Relaxed structures: Fm-3m NaF(100) on Fd-3m Y2Ti2O7(100)

5 cells of NaF(100) on 1 of Y2Ti2O7(100), with [031] along [011]; the film is strained by −0.8% and −0.8% in the plane and +0.5% along its normal. The learned potential PET-MAD placed the film on the substrate, for up to three pairs of terminations. DFT then relaxed up to 6 Å on each side of the interface, with the rest of the substrate held and the rest of the film rigid, and the same atoms of each slab alone.

The interface (40 F, 40 Na, 56 O, 16 Ti and 16 Y atoms), relaxed in r2SCAN+rVV10:
168
Lattice="7.1271 0 0 0 7.1271 0 0 0 53.76" pbc="T T F"
O 1.925 5.839 6.84
Y 2.168 3.989 8.093
Ti 1.789 7.102 8.094
O 2.769 1.557 8.579
O 0.155 0.417 8.705
O 0.303 3.689 9.002
O 4.84 6.044 9.142
O 2.008 5.826 9.371
O 3.584 3.689 9.731
Y 6.817 5.609 9.976
Ti 3.458 1.916 10.363
Y 7.096 2.03 10.372
Ti 3.726 5.542 10.414
O 3.562 0.151 11.277
O 2.003 2.161 11.4
O 5.071 2.2 11.351
O 7.112 0.076 11.527
O 5.132 5.122 11.599
O 2.234 5.06 11.748
O 7.118 3.546 12.163
Ti 1.793 3.687 12.849
Y 1.768 7.095 12.809
Y 5.387 0.023 12.867
Ti 5.38 3.6 12.874
O 3.564 3.564 13.653
O 3.564 0 14.107
O 1.461 2.103 14.107
O 5.666 2.103 14.107
O 1.461 5.024 14.107
O 5.666 5.024 14.107
O 0 0 14.561
Ti 0 1.782 15.367
Y 3.564 1.782 15.367
Ti 0 5.345 15.367
Y 3.564 5.345 15.367
O 0 3.564 16.173
O 1.461 1.461 16.627
O 5.666 1.461 16.627
O 3.564 3.564 16.627
O 1.461 5.666 16.627
O 5.666 5.666 16.627
O 3.564 0 17.081
Ti 1.782 0 17.887
Ti 5.345 0 17.887
Y 1.782 3.564 17.887
Y 5.345 3.564 17.887
O 0 0 18.693
O 2.103 1.461 19.147
O 5.024 1.461 19.147
O 0 3.564 19.147
O 2.103 5.666 19.147
O 5.024 5.666 19.147
O 3.564 3.564 19.601
Y 0 1.782 20.407
Ti 3.564 1.782 20.407
Y 0 5.345 20.407
Ti 3.564 5.345 20.407
O 3.564 0 21.213
O 0 0 21.667
O 2.103 2.103 21.667
O 5.024 2.103 21.667
O 2.103 5.024 21.667
O 5.024 5.024 21.667
O 0 3.564 22.121
Ti 1.8 3.534 22.894
Ti 5.343 3.458 22.918
Y 1.821 7.121 22.911
Y 5.329 0.054 22.966
O 3.549 3.558 23.63
O 5.819 2.085 24.007
O 1.549 2.016 24.176
O 3.548 7.071 24.25
O 5.559 4.988 24.343
O 1.508 4.935 24.398
O 0.01 6.989 24.5
Ti 0.138 1.608 25.366
Y 3.532 5.103 25.389
Ti 7.021 5.216 25.382
Y 3.225 1.57 25.786
O 7.116 3.463 26.041
O 5.523 1.309 26.342
O 1.253 1.167 26.674
O 3.854 3.471 26.795
O 6.346 5.622 27.145
O 3.647 6.72 27.057
Ti 5.314 0.013 27.581
Y 5.74 3.171 27.748
O 5.505 1.224 28.86
F 6.045 3.862 29.906
Na 2.547 0.151 30.702
Na 1.124 2.974 30.744
Na 6.817 5.955 30.677
Na 3.875 4.408 30.786
F 1.757 5.118 30.829
F 3.252 2.301 30.92
F 4.641 6.44 30.928
F 0.438 0.9 30.984
Na 5.345 1.464 30.964
F 1.047 3.013 33.121
F 3.967 4.379 33.13
Na 1.813 5.136 33.097
F 6.783 5.806 33.116
F 2.538 0.125 33.17
Na 0.406 0.829 33.172
F 5.38 1.589 33.189
Na 3.195 2.263 33.152
Na 4.654 6.536 33.158
Na 6.079 3.71 33.263
Na 1.095 2.985 35.45
F 1.804 5.118 35.439
Na 6.803 5.838 35.449
Na 2.525 0.126 35.451
F 0.383 0.847 35.459
Na 5.365 1.551 35.467
F 3.226 2.27 35.455
F 6.08 3.699 35.486
Na 3.934 4.407 35.451
F 4.665 6.537 35.456
F 2.519 0.13 37.754
Na 0.381 0.843 37.754
F 5.37 1.556 37.754
Na 3.232 2.268 37.754
F 1.094 2.981 37.754
Na 6.083 3.694 37.754
F 3.945 4.407 37.754
Na 1.807 5.119 37.754
F 6.796 5.832 37.754
Na 4.658 6.545 37.754
Na 2.519 0.13 40.039
F 0.381 0.843 40.039
Na 5.37 1.556 40.039
F 3.232 2.268 40.039
Na 1.094 2.981 40.039
F 6.083 3.694 40.039
Na 3.945 4.407 40.039
F 1.807 5.119 40.039
Na 6.796 5.832 40.039
F 4.658 6.545 40.039
F 2.519 0.13 42.324
Na 0.381 0.843 42.324
F 5.37 1.556 42.324
Na 3.232 2.268 42.324
F 1.094 2.981 42.324
Na 6.083 3.694 42.324
F 3.945 4.407 42.324
Na 1.807 5.119 42.324
F 6.796 5.832 42.324
Na 4.658 6.545 42.324
Na 2.526 0.134 44.624
F 0.388 0.847 44.618
Na 5.376 1.559 44.624
F 3.239 2.273 44.618
Na 1.1 2.985 44.624
F 6.09 3.698 44.618
Na 3.951 4.41 44.624
F 1.813 5.123 44.618
Na 6.802 5.836 44.624
F 4.664 6.549 44.618
F 2.521 0.13 46.942
Na 0.382 0.842 46.905
F 5.372 1.556 46.942
Na 3.233 2.267 46.905
F 1.095 2.981 46.942
Na 6.084 3.693 46.905
F 3.946 4.407 46.942
Na 1.807 5.118 46.905
F 6.797 5.832 46.942
Na 4.658 6.544 46.905

The strained slab of Fm-3m NaF(100) alone (40 F and 40 Na atoms), relaxed in r2SCAN+rVV10:
80
Lattice="7.1271 0 0 0 7.1271 0 0 0 30.24" pbc="T T F"
Na 2.524 0.124 7.1
F 0.385 0.836 7.084
Na 5.374 1.549 7.101
F 3.236 2.262 7.085
Na 1.098 2.976 7.101
F 6.087 3.688 7.084
Na 3.949 4.4 7.101
F 1.811 5.113 7.083
Na 6.8 5.826 7.099
F 4.662 6.538 7.085
F 2.523 0.124 9.392
Na 0.384 0.835 9.387
F 5.374 1.55 9.392
Na 3.235 2.262 9.388
F 1.098 2.975 9.391
Na 6.086 3.687 9.388
F 3.949 4.4 9.392
Na 1.811 5.113 9.388
F 6.8 5.826 9.391
Na 4.661 6.539 9.389
Na 2.523 0.125 11.689
F 0.386 0.838 11.688
Na 5.374 1.551 11.689
F 3.237 2.264 11.688
Na 1.099 2.976 11.689
F 6.088 3.689 11.689
Na 3.949 4.402 11.689
F 1.811 5.114 11.688
Na 6.8 5.827 11.688
F 4.662 6.54 11.688
F 2.525 0.126 13.985
Na 0.387 0.839 13.985
F 5.376 1.552 13.985
Na 3.237 2.264 13.985
F 1.099 2.977 13.985
Na 6.088 3.69 13.985
F 3.95 4.403 13.985
Na 1.812 5.115 13.985
F 6.801 5.828 13.985
Na 4.663 6.541 13.985
Na 2.525 0.126 16.27
F 0.387 0.839 16.27
Na 5.376 1.552 16.27
F 3.237 2.264 16.27
Na 1.099 2.977 16.27
F 6.088 3.69 16.27
Na 3.95 4.403 16.27
F 1.812 5.115 16.27
Na 6.801 5.828 16.27
F 4.663 6.541 16.27
F 2.525 0.126 18.555
Na 0.387 0.839 18.555
F 5.376 1.552 18.555
Na 3.237 2.264 18.555
F 1.099 2.977 18.555
Na 6.088 3.69 18.555
F 3.95 4.403 18.555
Na 1.812 5.115 18.555
F 6.801 5.828 18.555
Na 4.663 6.541 18.555
F 0.393 0.843 20.849
F 3.244 2.269 20.849
F 6.095 3.694 20.849
F 1.819 5.12 20.849
F 4.67 6.545 20.849
Na 2.531 0.13 20.855
Na 5.382 1.555 20.855
Na 1.105 2.981 20.855
Na 3.956 4.406 20.855
Na 6.807 5.832 20.855
Na 0.387 0.838 23.136
Na 3.238 2.263 23.136
Na 6.089 3.689 23.136
Na 1.813 5.114 23.136
Na 4.663 6.54 23.136
F 2.526 0.126 23.173
F 5.377 1.552 23.173
F 1.101 2.977 23.173
F 3.951 4.403 23.173
F 6.802 5.828 23.173

The interface (40 F, 40 Na, 56 O, 16 Ti and 16 Y atoms), relaxed in r2SCAN+rVV10:
168
Lattice="7.1271 0 0 0 7.1271 0 0 0 53.76" pbc="T T F"
O 1.437 1.555 6.72
O 1.432 5.567 6.724
Y 1.88 3.56 7.646
Ti 1.342 7.125 7.635
O 6.942 0.001 8.767
O 2.249 1.294 9.05
O 0.252 3.563 8.975
O 2.248 5.834 9.052
O 3.549 3.562 9.465
Y 0.084 1.777 10.15
Y 0.085 5.354 10.148
Ti 3.37 1.833 10.327
Ti 3.372 5.287 10.324
O 3.602 0 11.099
O 5.123 2.097 11.285
O 5.124 5.031 11.284
O 0.037 -0.001 11.515
O 2.043 2.11 11.52
O 2.044 5.018 11.52
O 0.022 3.562 12.042
Ti 5.426 3.565 12.631
Y 5.338 0.001 12.656
Y 1.76 0 12.764
Ti 1.798 3.564 12.871
O 3.564 3.564 13.536
O 3.564 0 13.989
O 1.461 2.103 13.989
O 5.666 2.103 13.989
O 1.461 5.024 13.989
O 5.666 5.024 13.989
O 0 0 14.443
Ti 0 1.782 15.249
Y 3.564 1.782 15.249
Ti 0 5.345 15.249
Y 3.564 5.345 15.249
O 0 3.564 16.055
O 1.461 1.461 16.509
O 5.666 1.461 16.509
O 3.564 3.564 16.509
O 1.461 5.666 16.509
O 5.666 5.666 16.509
O 3.564 0 16.963
Ti 1.782 0 17.769
Ti 5.345 0 17.769
Y 1.782 3.564 17.769
Y 5.345 3.564 17.769
O 0 0 18.575
O 2.103 1.461 19.029
O 5.024 1.461 19.029
O 0 3.564 19.029
O 2.103 5.666 19.029
O 5.024 5.666 19.029
O 3.564 3.564 19.483
Y 0 1.782 20.289
Ti 3.564 1.782 20.289
Y 0 5.345 20.289
Ti 3.564 5.345 20.289
O 3.564 0 21.095
O 0 0 21.549
O 2.103 2.103 21.549
O 5.024 2.103 21.549
O 2.103 5.024 21.549
O 5.024 5.024 21.549
O 0 3.564 22.003
Ti 5.341 3.564 22.694
Y 5.337 7.096 22.793
Ti 1.827 3.519 22.878
Y 1.789 7.121 22.857
O 3.577 3.559 23.464
O 5.609 2.082 23.995
O 3.599 7.085 23.996
O 5.573 5.003 24.124
O 1.568 2.067 24.205
O 1.552 5 24.252
O 0.035 7.093 24.394
Ti 6.945 1.783 25.183
Y 3.551 5.246 25.321
Ti 6.995 5.264 25.259
Y 3.7 1.729 25.385
O 0.005 3.493 26.022
O 5.8 1.273 26.443
O 3.899 3.524 26.508
O 3.452 7.034 26.671
O 6.284 5.869 26.751
Ti 4.943 6.996 27.82
Y 5.572 3.474 27.937
O 4.707 5.438 28.688
O 4.975 1.376 28.796
F 6.638 3.741 29.884
Na 1.585 3.312 30.844
Na 3.058 0.521 30.855
F 0.868 1.202 30.934
Na 5.786 1.794 30.915
Na 4.268 4.867 30.877
Na 0.102 6.235 30.857
F 3.712 2.727 31.029
F 2.146 5.488 30.975
F 5.152 6.833 31.206
Na 0.834 1.179 33.208
Na 3.661 2.635 33.248
F 1.487 3.352 33.204
Na 2.26 5.487 33.227
F 2.966 0.499 33.269
F 5.836 1.954 33.25
F 4.408 4.754 33.269
F 0.11 6.151 33.251
Na 5.104 6.914 33.343
Na 6.514 4.058 33.377
F 0.821 1.206 35.549
Na 1.54 3.336 35.548
Na 2.956 0.49 35.557
Na 5.813 1.916 35.567
F 3.675 2.628 35.559
F 6.526 4.057 35.597
Na 4.379 4.766 35.573
F 2.249 5.474 35.555
Na 0.123 6.197 35.566
F 5.105 6.904 35.59
F 2.962 0.49 37.864
Na 0.824 1.203 37.864
F 5.813 1.915 37.864
Na 3.675 2.628 37.864
F 1.537 3.341 37.864
Na 6.526 4.054 37.864
F 4.388 4.766 37.864
Na 2.25 5.479 37.864
F 0.112 6.192 37.864
Na 5.101 6.904 37.864
Na 2.962 0.49 40.149
F 0.824 1.203 40.149
Na 5.813 1.915 40.149
F 3.675 2.628 40.149
Na 1.537 3.341 40.149
F 6.526 4.054 40.149
Na 4.388 4.766 40.149
F 2.25 5.479 40.149
Na 0.112 6.192 40.149
F 5.101 6.904 40.149
F 2.962 0.49 42.434
Na 0.824 1.203 42.434
F 5.813 1.915 42.434
Na 3.675 2.628 42.434
F 1.537 3.341 42.434
Na 6.526 4.054 42.434
F 4.388 4.766 42.434
Na 2.25 5.479 42.434
F 0.112 6.192 42.434
Na 5.101 6.904 42.434
Na 2.969 0.494 44.734
F 0.831 1.207 44.728
Na 5.819 1.919 44.734
F 3.682 2.633 44.728
Na 1.543 3.345 44.734
F 6.533 4.058 44.728
Na 4.394 4.77 44.734
F 2.257 5.483 44.728
Na 0.118 6.195 44.734
F 5.107 6.909 44.728
Na 0.825 1.202 47.014
Na 3.676 2.627 47.014
Na 6.527 4.052 47.014
Na 2.251 5.478 47.014
Na 5.101 6.903 47.014
F 2.964 0.49 47.052
F 5.815 1.915 47.052
F 1.538 3.341 47.052
F 4.389 4.766 47.052
F 0.113 6.192 47.052
